Relaxed structures from a DFT study of interstitial H in amorphous In-Ga-Zn oxide (In:Ga:Zn = 3:1:2)

They can include metastable forms and reference structures, such as a clean host or a free molecule. Learned potentials proposed many of the starting structures, and made any amorphous part.

A periodic cell (Ga12HIn36O96Zn24, charge +1), relaxed in HSE06:
169
Lattice="13.0138 0 0 0 13.0138 0 0 0 13.0138" pbc="T T T"
O 12.287 2.78 0.026
O 1.887 0.688 0.293
In 8.612 4.349 0.304
O 10.769 0.109 0.435
O 3.319 3.099 0.364
In 5.365 4.254 0.434
O 4.74 9.691 0.415
O 4.557 12.964 0.542
O 7.563 12.967 0.496
H 1.268 1.36 0.615
O 1.985 8.126 0.554
Zn 10.198 9.054 0.687
In 1.347 10.034 0.934
Zn 12.049 11.853 1.242
O 6.974 3.103 1.251
In 1.094 6.407 1.286
O 9.534 10.772 1.33
Ga 9.232 12.606 1.252
O 12.424 5.108 1.376
Zn 10.779 6.139 1.494
O 7.36 8.347 1.744
Ga 12.369 3.299 1.81
O 4.648 7.215 1.784
Zn 2.884 12.867 1.788
Zn 6.142 12.753 1.876
O 12.548 10.095 2.085
O 9.084 5.276 2.162
In 5.412 9.093 2.224
O 10.31 7.84 2.297
O 2.628 11.05 2.27
In 2.756 3.299 2.367
Zn 8.185 10.086 2.417
O 0.845 2.543 2.491
O 2.38 5.313 2.502
O 4.815 4.307 2.567
O 10.856 2.818 2.706
O 6.418 10.978 2.684
O 12.609 12.872 2.84
O 9.222 0.216 2.993
O 3.204 1.299 3.002
O 0.396 7.111 3.127
Ga 4.712 6.1 3.227
In 8.34 7.207 3.22
In 6.274 3.024 3.302
O 6.148 0.878 3.45
In 12.051 8.583 3.429
In 11.056 0.973 3.665
Zn 1.114 1.095 3.854
In 9.69 4.131 3.865
O 6.386 6.46 4.008
O 4.586 9.343 4.115
O 8.195 9.258 4.202
Zn 12.842 11.439 4.187
O 8.018 3.008 4.293
In 2.834 10.645 4.321
In 1.619 6.05 4.398
O 0.747 9.689 4.504
In 8.033 0.84 4.645
In 4.334 0.803 4.721
O 3.661 6.519 4.693
O 8.956 5.965 4.785
In 6.356 10.586 4.79
O 1.586 12.267 4.867
O 11.432 4.702 4.978
O 12.581 1.492 5.11
O 4.934 2.791 5.128
O 1.455 4.185 5.207
O 10.963 8.36 5.196
O 11.123 11.649 5.169
O 4.572 11.813 5.309
In 9.688 10.147 5.428
O 7.995 11.72 5.461
O 9.845 1.496 5.592
O 2.512 1.569 5.624
Zn 7.17 5.827 5.657
Zn 3.113 3.431 5.785
In 4.39 8.094 5.86
In 12.681 3.376 6.015
In 10.565 6.34 5.999
O 1.128 7.213 6.16
Ga 1.013 9.056 6.183
O 2.853 9.624 6.293
O 6.893 1.026 6.427
Ga 1.687 0.198 6.506
O 6.06 9.382 6.519
In 11.225 0.25 6.621
O 6.601 4.504 6.956
In 5.819 2.622 7.104
Zn 9.665 2.684 7.269
O 9.882 4.668 7.348
O 7.726 6.845 7.272
O 9.211 9.415 7.328
O 0.103 12.774 7.349
In 4.229 11.12 7.432
In 7.687 12.406 7.43
O 3.739 4.082 7.481
Ga 7.502 8.621 7.49
O 12.861 9.485 7.515
O 11.618 2.17 7.693
Ga 0.422 6.49 7.672
O 11.623 6.872 7.741
O 4.518 7.208 7.704
O 2.994 12.738 7.701
O 0.146 4.643 7.752
Zn 5.077 5.43 7.879
O 9.654 12.542 7.877
Zn 11.013 8.753 8.04
O 5.976 11.851 8.386
O 1.407 2.175 8.546
In 8.019 5.066 8.528
In 0.186 11.183 8.59
O 8.286 2.864 8.704
In 2.058 4.181 8.691
O 4.96 1.828 8.845
In 11.179 4.967 9
O 1.719 6.456 9.011
Zn 3.252 7.705 8.993
O 3.796 9.826 9.035
Zn 3.012 1.168 9.078
Ga 12.706 2.011 9.248
O 7.136 9.018 9.265
O 6.048 4.934 9.608
Zn 5.61 0.187 9.752
O 1.717 11.451 9.837
Zn 10.09 12.264 9.751
O 9.397 5.708 9.921
O 10.607 8.679 9.946
O 11.677 11.22 9.904
Zn 5.006 3.304 10.161
O 11.976 3.434 10.232
O 10.142 1.1 10.278
Ga 8.565 2.013 10.29
In 5.413 9.409 10.315
O 3.104 3.726 10.367
In 8.752 9.386 10.433
O 12.15 6.123 10.543
O 0.819 8.917 10.525
Ga 2.411 9.886 10.556
O 7.193 0.804 10.703
O 12.908 0.848 10.698
Zn 0.862 7.02 10.828
O 3.422 8.287 10.884
O 8.904 11.298 10.947
O 3.339 0.608 10.965
Zn 5.91 6.037 11.119
O 5.623 11.325 11.245
In 10.368 6.998 11.3
In 12.113 9.799 11.3
In 1.382 12.637 11.507
O 5.923 7.889 11.662
Zn 7.409 12.121 11.695
In 11.264 1.408 11.931
O 5.414 2.562 11.996
O 8.768 2.711 12.036
Zn 2.715 4.522 12.015
In 12.284 4.599 12.038
O 8.892 8.275 12.202
O 2.681 10.892 12.194
O 1.165 5.625 12.275
O 4.28 5.661 12.335
Ga 3.861 1.535 12.459
O 11.613 8.318 12.62
Zn 7.125 1.77 12.707
O 10.359 5.39 12.689
O 0.086 11.233 12.654
Ga 4.418 11.307 12.655
O 7.01 5.55 12.771
In 3.958 7.719 12.844
Zn 7.302 7.528 13.009

A periodic cell (Ga12HIn36O96Zn24, charge +1), relaxed in r2SCAN:
169
Lattice="13.0138 0 0 0 13.0138 0 0 0 13.0138" pbc="T T T"
O 2.255 0.924 0.038
Zn 7.307 7.511 0.004
O 12.115 2.724 0.053
O 3.302 3.419 0.327
In 8.575 4.279 0.263
O 4.968 9.436 0.344
O 10.71 0.101 0.373
In 5.336 4.294 0.387
O 7.578 12.968 0.48
O 1.919 8.118 0.728
Zn 10.322 9.071 0.721
O 4.757 12.64 0.693
In 1.323 10.092 0.948
O 6.955 3.075 1.194
Zn 11.952 11.855 1.196
Ga 9.218 12.611 1.27
O 12.392 5.027 1.399
In 1.047 6.348 1.413
O 9.634 10.776 1.416
Zn 10.756 6.069 1.506
Zn 3.046 12.986 1.566
Ga 12.316 3.191 1.826
O 4.654 7.098 1.806
O 7.39 8.276 1.758
Zn 6.212 12.671 1.929
O 12.53 10.142 2.132
O 9.073 5.192 2.2
O 2.608 11.164 2.221
In 2.757 3.287 2.332
O 10.36 7.78 2.291
In 5.467 8.974 2.265
Zn 8.251 10.013 2.405
O 0.831 2.636 2.57
O 4.83 4.251 2.561
O 2.43 5.328 2.613
O 6.492 10.882 2.697
O 12.556 12.881 2.781
O 10.894 2.733 2.882
O 9.219 0.188 3.036
O 3.146 1.285 3.056
In 8.391 7.143 3.215
In 6.309 2.996 3.289
Ga 4.695 6.008 3.276
O 0.326 6.957 3.273
In 12.082 8.538 3.411
O 6.164 0.844 3.484
Zn 1.1 0.949 3.507
In 11.078 0.864 3.863
In 9.692 4.099 3.929
O 6.431 6.372 3.995
O 4.564 9.295 4.096
Zn 12.841 11.375 4.072
O 8.23 9.185 4.201
In 2.845 10.665 4.239
O 8.001 3.001 4.416
In 1.659 5.974 4.53
O 0.785 9.662 4.465
In 8.02 0.762 4.685
O 1.561 12.297 4.738
In 4.349 0.813 4.773
O 3.726 6.436 4.805
In 6.336 10.547 4.774
O 9.091 6.004 4.863
O 11.117 11.789 5.107
O 12.956 1.387 5.194
O 4.998 2.83 5.167
O 11.017 8.558 5.16
O 11.326 4.335 5.308
In 9.695 10.24 5.347
O 4.545 11.782 5.31
O 1.53 4.108 5.358
O 7.97 11.641 5.548
Zn 7.22 5.758 5.622
O 9.85 1.421 5.66
Zn 3.213 3.391 5.934
In 4.415 8.072 5.901
O 2.838 1.463 6.135
H 10.785 4.569 6.112
In 12.87 3.195 6.234
O 1.149 7.195 6.236
Ga 1.033 9.042 6.158
O 2.871 9.59 6.229
Ga 1.342 0.334 6.273
O 6.868 0.894 6.439
In 10.026 7.091 6.403
O 6.126 9.291 6.446
In 10.952 0.089 6.862
O 6.578 4.593 6.985
In 6.017 2.607 7.102
O 9.397 9.152 7.166
Zn 9.621 2.687 7.28
O 7.932 6.891 7.258
O 9.82 4.668 7.386
In 3.943 11.146 7.378
O 12.887 12.888 7.398
Ga 7.568 8.684 7.46
O 3.599 4.259 7.621
O 0.006 9.554 7.554
In 7.414 12.225 7.56
O 11.501 2.153 7.736
Ga 0.319 6.551 7.727
O 2.359 12.424 7.69
O 4.619 7.313 7.837
O 0.039 4.7 7.856
Zn 5.02 5.477 7.904
O 11.552 7.035 7.864
O 9.411 12.253 7.976
Zn 11.188 9.117 8.344
O 1.264 2.254 8.429
O 5.584 11.925 8.411
In 0.486 11.331 8.515
Zn 2.941 1.149 8.637
O 8.137 2.776 8.624
In 7.983 5.032 8.592
O 4.878 1.894 8.689
In 1.957 4.218 8.838
In 11.143 4.952 9.029
Zn 3.18 7.71 9.021
O 7.241 9.606 9.008
O 3.609 9.787 8.996
O 1.666 6.466 9.089
Ga 12.621 1.935 9.25
O 11.659 10.965 9.538
O 6.02 4.94 9.614
Zn 10.035 12.021 9.827
Zn 5.243 0.193 9.922
Zn 4.979 3.306 10.04
O 9.354 5.679 9.981
O 10.422 8.678 10.072
In 5.415 9.482 10.075
O 1.642 11.389 10.117
O 10.018 0.929 10.188
Ga 8.434 1.866 10.218
O 11.877 3.344 10.285
O 3.397 0.676 10.602
O 7.033 0.705 10.629
O 2.984 3.528 10.567
O 12.126 6.057 10.586
O 0.869 8.863 10.622
O 12.823 0.742 10.654
In 8.482 9.219 10.667
Ga 2.449 9.84 10.68
Zn 0.767 7.021 10.917
O 3.627 8.31 10.936
Zn 6.008 6.173 11.05
O 8.923 11.154 11.146
O 6.577 8.034 11.157
O 5.597 11.256 11.232
In 12.127 9.854 11.251
In 10.387 6.995 11.365
In 1.429 12.733 11.611
Zn 7.376 12.08 11.681
In 11.137 1.406 11.844
O 5.305 2.609 11.906
O 8.666 2.634 11.936
Ga 3.464 1.965 12.014
Zn 2.732 4.78 11.989
In 12.26 4.537 12.091
O 4.366 5.822 12.187
O 1.116 5.683 12.345
O 2.75 10.761 12.342
O 9.006 8.201 12.448
O 11.737 8.349 12.624
O 0.054 11.284 12.648
Zn 6.964 1.709 12.655
O 10.324 5.335 12.713
O 6.997 5.569 12.751
Ga 4.526 11.117 12.753
In 3.808 7.71 12.951

A periodic cell (Ga12HIn36O96Zn24, charge +1), relaxed in r2SCAN:
169
Lattice="13.0138 0 0 0 13.0138 0 0 0 13.0138" pbc="T T T"
O 12.161 2.732 0.046
Zn 7.308 7.487 0.025
O 2.188 0.807 0.155
O 3.382 3.25 0.302
In 8.621 4.287 0.255
O 4.93 9.52 0.323
O 10.722 0.115 0.379
In 5.378 4.259 0.36
O 7.587 12.951 0.466
O 4.693 12.843 0.552
O 1.935 8.117 0.66
Zn 10.312 9.085 0.717
In 1.321 10.07 0.93
O 7.016 3.077 1.188
Zn 11.972 11.873 1.197
Ga 9.231 12.621 1.276
O 12.407 5.049 1.388
In 1.066 6.356 1.354
O 9.628 10.787 1.416
Zn 10.776 6.103 1.493
Zn 2.965 12.894 1.664
Ga 12.335 3.214 1.816
O 4.655 7.158 1.794
O 7.362 8.315 1.755
Zn 6.173 12.734 1.863
O 12.551 10.166 2.13
O 9.084 5.232 2.177
In 5.429 9.046 2.236
O 2.683 11.07 2.22
In 2.777 3.285 2.296
O 10.354 7.804 2.293
Zn 8.208 10.059 2.378
O 4.849 4.287 2.504
O 0.845 2.675 2.587
O 2.437 5.326 2.565
O 6.444 10.953 2.661
O 12.569 12.902 2.786
O 10.906 2.758 2.864
O 9.217 0.22 3.03
O 3.152 1.28 3.035
Ga 4.713 6.039 3.24
O 0.356 7.021 3.203
In 8.384 7.185 3.207
In 6.324 3.04 3.261
O 6.163 0.879 3.432
In 12.078 8.568 3.408
Zn 1.098 0.99 3.529
In 11.075 0.889 3.853
In 9.701 4.138 3.897
O 6.44 6.373 3.983
O 4.584 9.319 4.1
Zn 12.845 11.41 4.096
O 8.204 9.256 4.186
In 2.851 10.667 4.268
O 8.017 3.036 4.378
In 1.657 6.021 4.469
O 0.785 9.694 4.473
In 4.376 0.821 4.735
In 8.007 0.823 4.671
O 1.578 12.316 4.738
O 9.088 6.037 4.843
O 3.722 6.471 4.756
In 6.343 10.579 4.763
O 4.974 2.879 5.057
O 10.993 8.593 5.146
O 11.11 11.82 5.101
O 12.948 1.412 5.185
O 1.492 4.182 5.35
O 11.32 4.377 5.282
In 9.677 10.284 5.35
O 4.552 11.8 5.31
O 7.954 11.717 5.53
Zn 7.229 5.748 5.614
O 9.844 1.45 5.659
Zn 3.179 3.426 5.758
In 4.44 8.08 5.883
O 2.841 1.507 6.026
H 10.777 4.605 6.09
In 12.844 3.224 6.203
O 1.124 7.217 6.177
Ga 1.044 9.062 6.157
O 2.886 9.603 6.243
Ga 1.388 0.367 6.284
O 6.78 0.998 6.396
In 10.011 7.114 6.397
O 6.134 9.314 6.439
In 10.973 0.127 6.856
O 6.61 4.577 6.98
In 5.793 2.673 7.069
O 7.932 6.899 7.245
O 9.385 9.182 7.165
Zn 9.636 2.716 7.27
O 9.844 4.701 7.367
In 3.965 11.18 7.386
O 12.914 12.873 7.35
O 3.731 4.192 7.46
Ga 7.559 8.692 7.461
In 7.414 12.367 7.522
O 0.03 9.552 7.567
O 11.531 2.169 7.724
Ga 0.308 6.585 7.682
O 2.409 12.498 7.718
O 0.052 4.726 7.821
O 11.546 7.063 7.848
O 4.625 7.31 7.814
Zn 5.059 5.487 7.923
O 9.409 12.297 7.954
Zn 11.188 9.131 8.34
O 1.299 2.267 8.427
O 5.631 11.922 8.402
In 0.491 11.346 8.508
In 7.999 5.015 8.594
O 4.857 1.85 8.734
O 8.229 2.804 8.659
In 2.035 4.273 8.656
Zn 2.925 1.167 8.804
In 11.156 4.982 9.018
O 1.681 6.52 8.999
Zn 3.183 7.762 8.975
O 7.225 9.527 9.048
O 3.621 9.817 9.001
Ga 12.652 1.984 9.252
O 11.666 10.96 9.517
O 6.036 4.91 9.618
Zn 10.033 12.004 9.804
Zn 5.299 0.178 9.918
O 9.37 5.709 9.969
Zn 4.95 3.267 10.106
O 10.438 8.682 10.079
In 5.414 9.473 10.109
O 1.645 11.412 10.109
O 10.07 0.901 10.182
Ga 8.506 1.862 10.209
O 11.86 3.363 10.275
O 3.061 3.751 10.341
O 7.109 0.688 10.59
O 12.162 6.075 10.574
O 0.88 8.853 10.633
O 3.469 0.632 10.741
O 12.848 0.781 10.651
In 8.484 9.183 10.679
Ga 2.441 9.853 10.674
Zn 0.844 6.985 10.872
O 3.628 8.317 10.919
Zn 5.992 6.147 11.051
O 8.949 11.119 11.138
O 6.537 8.014 11.22
In 12.124 9.835 11.239
O 5.61 11.288 11.221
In 10.418 6.995 11.368
In 1.393 12.734 11.627
Zn 7.418 12.071 11.652
In 11.142 1.43 11.849
O 5.396 2.517 11.94
O 8.778 2.609 11.95
Zn 2.759 4.616 11.966
In 12.298 4.54 12.068
O 4.361 5.775 12.225
O 1.179 5.63 12.314
O 2.733 10.793 12.329
Ga 3.748 1.559 12.368
O 9.008 8.176 12.455
O 11.737 8.353 12.642
O 0.04 11.269 12.637
Zn 7.088 1.708 12.657
O 10.363 5.336 12.702
O 7.025 5.547 12.733
Ga 4.498 11.195 12.709
In 3.841 7.705 12.92

A periodic cell (Ga12HIn36O96Zn24, charge +1), relaxed in HSE06:
169
Lattice="13.0138 0 0 0 13.0138 0 0 0 13.0138" pbc="T T T"
O 2.28 0.92 0
O 12.091 2.764 0.032
Zn 7.314 7.531 0.002
O 3.311 3.42 0.31
In 8.57 4.31 0.261
O 10.743 0.09 0.392
In 5.333 4.3 0.38
O 4.958 9.44 0.356
O 7.6 12.98 0.483
O 1.925 8.118 0.697
Zn 10.316 9.076 0.707
O 4.774 12.619 0.698
In 1.343 10.088 0.942
O 6.938 3.099 1.192
Zn 11.981 11.839 1.213
Ga 9.236 12.617 1.27
O 12.391 5.052 1.383
In 1.048 6.357 1.389
O 9.627 10.784 1.41
Zn 10.751 6.088 1.484
Zn 3.059 12.985 1.541
Ga 12.319 3.222 1.804
O 4.648 7.125 1.815
O 7.387 8.28 1.767
Zn 6.232 12.67 1.928
O 12.554 10.12 2.111
O 9.081 5.205 2.186
O 2.6 11.168 2.219
In 2.747 3.297 2.296
O 10.368 7.795 2.285
In 5.468 8.988 2.267
Zn 8.247 10.02 2.404
O 0.832 2.633 2.518
O 4.829 4.268 2.554
O 2.399 5.317 2.583
O 6.492 10.883 2.709
O 12.55 12.881 2.804
O 10.914 2.759 2.874
O 9.231 0.213 3.028
O 3.143 1.305 3.02
O 0.357 6.995 3.246
In 8.406 7.162 3.213
In 6.302 2.998 3.264
Ga 4.74 6.024 3.268
In 12.092 8.548 3.402
O 6.167 0.857 3.484
Zn 1.092 0.972 3.503
In 11.08 0.893 3.844
In 9.694 4.111 3.903
O 6.463 6.366 3.987
O 4.562 9.326 4.087
Zn 12.844 11.4 4.111
O 8.249 9.201 4.196
In 2.846 10.682 4.234
O 8.007 3.015 4.356
In 1.678 5.998 4.494
O 0.789 9.691 4.476
In 4.322 0.822 4.724
In 8.039 0.8 4.667
O 1.582 12.316 4.726
O 9.12 6.02 4.841
O 3.735 6.471 4.764
In 6.334 10.569 4.777
O 4.989 2.824 5.137
O 11.02 8.572 5.137
O 11.102 11.784 5.108
O 12.966 1.41 5.189
O 1.516 4.146 5.335
O 11.305 4.329 5.3
In 9.693 10.248 5.338
O 4.552 11.81 5.307
O 7.959 11.666 5.538
O 9.881 1.432 5.634
Zn 7.258 5.759 5.619
Zn 3.188 3.401 5.913
In 4.409 8.097 5.88
O 2.836 1.476 6.085
H 10.765 4.561 6.103
In 12.861 3.219 6.202
O 1.162 7.214 6.207
Ga 1.049 9.059 6.157
O 2.884 9.619 6.226
Ga 1.362 0.341 6.265
In 10.039 7.114 6.377
O 6.145 9.271 6.405
O 6.984 0.992 6.458
In 10.975 0.101 6.832
O 6.603 4.583 6.978
In 5.968 2.627 7.051
O 9.4 9.162 7.143
O 7.963 6.888 7.235
Zn 9.648 2.679 7.309
O 12.903 12.84 7.336
O 9.846 4.663 7.382
Ga 7.575 8.677 7.437
In 3.961 11.174 7.383
In 7.451 12.295 7.526
O 3.61 4.268 7.593
O 0.032 9.562 7.563
O 11.534 2.131 7.728
Ga 0.34 6.545 7.687
O 2.387 12.451 7.685
O 0.06 4.702 7.829
O 11.572 7.034 7.819
O 4.594 7.307 7.789
Zn 5.042 5.484 7.886
O 9.434 12.309 7.97
Zn 11.21 9.102 8.333
O 1.288 2.268 8.435
O 5.629 11.966 8.363
In 0.488 11.342 8.515
In 8.009 5.019 8.585
Zn 2.947 1.157 8.658
O 4.896 1.921 8.665
O 8.213 2.808 8.683
In 1.977 4.228 8.81
In 11.155 4.989 9.009
Zn 3.194 7.721 9.007
O 7.228 9.539 9.004
O 3.651 9.809 8.996
O 1.673 6.469 9.06
Ga 12.644 1.979 9.253
O 6.037 4.966 9.597
O 11.687 10.986 9.562
Zn 10.044 12.035 9.82
Zn 5.291 0.229 9.889
O 9.371 5.716 9.946
Zn 4.997 3.327 10.027
O 10.421 8.692 10.048
In 5.43 9.473 10.091
O 1.663 11.399 10.096
O 10.042 0.935 10.261
Ga 8.475 1.894 10.261
O 11.91 3.394 10.251
O 2.995 3.555 10.54
O 3.438 0.688 10.586
O 7.058 0.734 10.644
O 12.12 6.085 10.572
O 0.891 8.874 10.617
In 8.49 9.222 10.644
O 12.874 0.779 10.652
Ga 2.468 9.849 10.666
Zn 0.775 7.024 10.889
O 3.638 8.315 10.925
Zn 6.016 6.174 11.058
O 8.906 11.152 11.105
O 6.573 8.038 11.172
In 12.159 9.864 11.245
O 5.62 11.239 11.231
In 10.389 7.019 11.342
In 1.458 12.722 11.598
Zn 7.388 12.097 11.677
In 11.215 1.36 11.869
O 5.305 2.631 11.895
Ga 3.48 1.978 11.988
O 8.639 2.683 11.959
Zn 2.735 4.784 11.982
In 12.241 4.563 12.064
O 4.364 5.834 12.201
O 1.108 5.678 12.327
O 2.769 10.765 12.323
O 9.007 8.213 12.42
O 11.726 8.377 12.591
O 0.088 11.29 12.645
Zn 6.973 1.732 12.656
O 10.317 5.363 12.69
Ga 4.542 11.114 12.739
O 6.99 5.58 12.762
In 3.818 7.721 12.947

A periodic cell (Ga12HIn36O96Zn24, charge -1), relaxed in r2SCAN:
169
Lattice="13.0138 0 0 0 13.0138 0 0 0 13.0138" pbc="T T T"
O 12.236 2.779 0.036
Zn 7.353 7.485 0.024
O 2.154 0.77 0.075
O 10.752 0.065 0.325
O 3.387 3.158 0.373
In 5.383 4.225 0.427
In 8.667 4.274 0.395
O 7.561 12.926 0.421
O 4.718 9.674 0.485
O 4.642 12.927 0.538
O 1.97 8.133 0.602
Zn 10.207 9.064 0.717
In 1.376 10.07 0.959
Zn 12.03 11.904 1.21
Ga 9.224 12.595 1.162
O 6.986 3.088 1.271
In 1.09 6.407 1.334
O 12.426 5.098 1.398
O 9.559 10.763 1.356
Zn 10.795 6.139 1.547
Zn 2.844 12.954 1.677
Ga 12.374 3.258 1.81
O 4.658 7.211 1.819
O 7.408 8.343 1.762
Zn 6.151 12.737 1.807
O 9.097 5.284 2.234
O 12.566 10.17 2.166
O 10.32 7.847 2.333
In 5.466 9.079 2.264
O 2.621 11.132 2.28
In 2.759 3.275 2.354
Zn 8.232 10.102 2.481
O 4.808 4.327 2.56
O 2.406 5.334 2.555
O 0.819 2.674 2.681
O 10.845 2.819 2.733
O 6.462 10.99 2.711
O 12.643 12.928 2.769
O 9.218 0.2 2.909
O 3.176 1.277 3.043
O 0.34 7.073 3.18
O 6.139 0.914 3.319
In 6.272 3.064 3.306
Ga 4.646 6.085 3.251
In 8.335 7.204 3.268
In 12.045 8.603 3.475
In 11.053 0.936 3.651
Zn 1.142 1.073 3.814
In 9.682 4.101 3.926
O 6.346 6.464 4.044
O 4.61 9.321 4.143
Zn 12.87 11.407 4.051
O 8.187 9.253 4.259
In 2.855 10.664 4.323
O 7.986 2.998 4.399
In 7.984 0.768 4.523
In 1.587 6.016 4.455
O 0.776 9.659 4.513
O 3.632 6.515 4.747
In 4.458 0.831 4.772
O 8.909 5.936 4.843
In 6.356 10.629 4.829
O 1.551 12.271 4.837
O 12.597 1.448 5.123
O 4.952 2.922 5.112
O 11.357 4.677 5.132
O 11.161 11.647 5.056
O 10.941 8.38 5.246
O 1.434 4.165 5.297
O 4.525 11.772 5.296
O 9.82 1.398 5.5
In 9.682 10.214 5.501
O 8.034 11.738 5.488
O 2.619 1.554 5.708
Zn 7.1 5.803 5.678
Zn 3.147 3.435 5.814
In 4.394 8.093 5.897
O 6.424 0.767 6.03
In 12.688 3.329 6.068
In 10.489 6.388 6.054
O 1.065 7.2 6.196
Ga 1.029 9.053 6.206
O 2.854 9.608 6.323
Ga 1.706 0.171 6.473
In 11.254 0.2 6.583
O 6.035 9.454 6.59
In 6.053 2.538 7.029
O 6.607 4.522 7.041
Zn 9.626 2.617 7.119
O 7.744 6.902 7.224
O 9.228 9.387 7.379
In 7.697 12.684 7.437
O 0.126 12.78 7.353
O 3.533 4.289 7.468
O 9.689 4.531 7.507
Ga 7.495 8.674 7.511
O 12.873 9.483 7.547
In 4.313 11.139 7.457
O 11.572 2.155 7.675
Ga 0.36 6.499 7.72
O 2.943 12.664 7.729
O 0.046 4.657 7.83
O 11.542 6.873 7.794
O 4.579 7.247 7.773
O 9.733 12.316 7.756
Zn 4.988 5.396 7.908
O 8.025 1.796 7.982
Zn 11.027 8.8 8.085
O 6.008 11.974 8.425
O 1.337 2.175 8.611
In 7.935 5.266 8.607
In 0.251 11.201 8.612
O 4.952 1.953 8.709
In 1.967 4.197 8.766
Zn 3.005 1.188 8.995
In 11.111 4.962 9.049
O 1.672 6.509 9.047
Zn 3.23 7.718 9
O 3.773 9.856 9.065
Ga 12.608 1.983 9.281
O 7.134 8.951 9.305
O 5.991 4.993 9.623
Zn 10.122 12.311 9.672
Zn 5.428 0.252 9.818
Ga 8.364 1.958 9.88
O 9.379 5.894 9.921
O 11.679 11.231 9.869
O 1.702 11.537 9.948
H 8.152 3.518 9.979
O 10.641 8.716 9.994
O 10.002 1.174 10.093
Zn 4.99 3.281 10.153
O 11.871 3.42 10.278
In 5.396 9.354 10.346
O 3.088 3.723 10.404
In 8.76 9.429 10.44
O 0.824 8.958 10.54
O 12.157 6.129 10.572
Ga 2.422 9.935 10.594
O 7.121 0.831 10.678
O 12.71 0.835 10.728
O 3.677 0.605 10.77
Zn 0.864 7.062 10.875
O 3.416 8.281 10.906
O 8.935 11.36 10.904
Zn 5.899 6.039 11.169
In 12.104 9.845 11.315
O 5.648 11.225 11.29
In 10.399 7.049 11.365
Zn 7.377 12.122 11.61
In 1.257 12.726 11.592
O 5.94 7.877 11.736
In 10.957 1.584 11.909
O 5.443 2.572 11.982
Zn 2.722 4.526 12.059
In 12.29 4.607 12.084
O 8.905 8.334 12.241
O 2.688 10.863 12.243
O 1.181 5.654 12.299
Ga 3.82 1.492 12.422
O 9.034 2.527 12.377
O 4.286 5.679 12.354
Zn 7.207 1.772 12.621
O 10.356 5.432 12.731
O 11.658 8.35 12.676
O 0.074 11.236 12.686
Ga 4.43 11.286 12.691
O 7.073 5.518 12.776
In 3.952 7.724 12.888
